Ba2SrZn3In9 (Fmm2)

Ba2SrZn3In9 was derived from BaAuIn3 (I4mm; itself a constructed crystal) by replacing 33.3% of the Ba by Sr in an ordered pattern, then replacing Au by Zn.

r2SCAN: meta-GGA DFT, gave the structure
PBEsol: plane-wave DFT, relaxed for itself
PET-MAD-S 1.6: machine-learned potential, relaxed for itself

Computing times, on virtual CPUs of a shared Intel Xeon server
Method | k-points | One run
r2SCAN | 5×5×5 | 4.1 min on 4 CPUs
PBEsol | 5×5×5 | 3.1 min on 4 CPUs
r2SCAN+D3(BJ) | 5×5×5 | 7.4 min on 1 CPU
HSE06 | 5×5×5 | 5.3 min on 12 CPUs
PET-MAD-S 1.6 | n/a | under 1 s on 1 CPU
One run is the wall time to compute the 15-atom cell from scratch, at fixed geometry with those k-points, plus any analysis of its bands, orbitals and charges, which differs between methods.

The density of states is a broadened average over interpolated bands, and can be 20% or more from the value at the Fermi level itself.

The crystal is orthorhombic (Fmm2). Its primitive cell in extended XYZ format, in Å:
15
Lattice="-4.7438 -4.7438 0 2.3719 2.3719 6.0258 -9.4419 4.6981 0" pbc="T T T"
In -7.108 2.364 1.258
In -2.372 -2.372 1.236
In -7.078 -2.41 1.258
In -9.471 2.345 3.093
In -4.714 -2.391 3.093
In -4.721 2.349 3.081
In -7.089 4.727 3.093
In -2.353 -0.029 3.093
In -7.093 -0.023 3.081
Sr -2.372 -2.372 5.936
Ba -2.359 2.359 5.951
Ba -7.083 2.339 5.951
Zn 0 0 4.615
Zn -4.718 -0.026 4.606
Zn -4.724 4.724 4.606

Formation energy (eV/atom): r2SCAN gives −0.456, PBEsol gives −0.372, PET-MAD-S 1.6 gives −0.481
Volume per atom (Å³): r2SCAN gives 26.95, PBEsol gives 26.07, PET-MAD-S 1.6 gives 26.87
Bulk modulus (GPa): PET-MAD-S 1.6 gives 44
Density of states within 0.4 eV of E_F (states/eV per atom): r2SCAN gives 0.32, PBEsol gives 0.34

It has no band gap in r2SCAN, and the states at the Fermi level are mainly In p. It has none in HSE06 either.

At 0 K, PET-MAD-S 1.6 finds no imaginary vibration in a supercell of 60 atoms.